Monoclinic K3RbAg2Sb2 from first principles

K3RbAg2Sb2 was modelled from Rb2AgSb (Cmcm; itself a constructed crystal) by replacing 75% of the Rb by K in an ordered pattern.

The DFT code relaxed the cell in r2SCAN, with the DFT code's soft PAW datasets, plane waves to 500 eV, Gaussian smearing of 0.02 eV. That geometry also served for the hybrid HSE06. A copy was also relaxed with PBEsol.

Computing times, on virtual CPUs of a shared AMD EPYC server
Method | k-points | One run
r2SCAN | 4×4×4 | 2 min on 1 CPU
PBEsol | 4×4×4 | 71 s on 1 CPU
r2SCAN+D4 | 4×4×4 | 78 s on 1 CPU
HSE06 | 2×2×3 | 72 s on 1 CPU
One run is the wall time to compute the 8-atom cell from scratch, at fixed geometry with those k-points, plus any analysis of its bands, orbitals and charges, which differs between methods.

Spin-orbit coupling is left out of the properties listed below, though the crystal holds Sb.

data_K3RbAg2Sb2
_symmetry_space_group_name_H-M 'Pm'
_symmetry_Int_Tables_number 6
_cell_length_a 6.625
_cell_length_b 6.327
_cell_length_c 6.918
_cell_angle_alpha 90
_cell_angle_beta 103.6
_cell_angle_gamma 90
loop_
_atom_site_label
_atom_site_fract_x
_atom_site_fract_y
_atom_site_fract_z
K1 0.184 0 0.5115
K2 0.8146 0.5 0.4867
Rb1 0.4657 0.5 0.822
K3 0.5308 0 0.1766
Ag1 0.0022 0.2495 0.0002
Sb1 0.746 0 0.7339
Sb2 0.2546 0.5 0.2689

Band gap (eV): r2SCAN gives 1.41, HSE06 gives 1.67, PBEsol gives 1.11
Formation energy (eV/atom): r2SCAN gives −0.498, PBEsol gives −0.371
Volume per atom (Å³): r2SCAN gives 35.23, PBEsol gives 33.99
Mean static permittivity: r2SCAN gives 10.7
Bulk modulus (GPa): PBEsol gives 19
Harmonic-mean electron mass (m_e): r2SCAN gives 0.394, PBEsol gives 0.350
Harmonic-mean hole mass (m_e): r2SCAN gives 1.68, PBEsol gives 1.60

In r2SCAN the gap is indirect; the valence edge is mainly Sb p.

At 0 K, r2SCAN finds no imaginary vibration at the zone centre.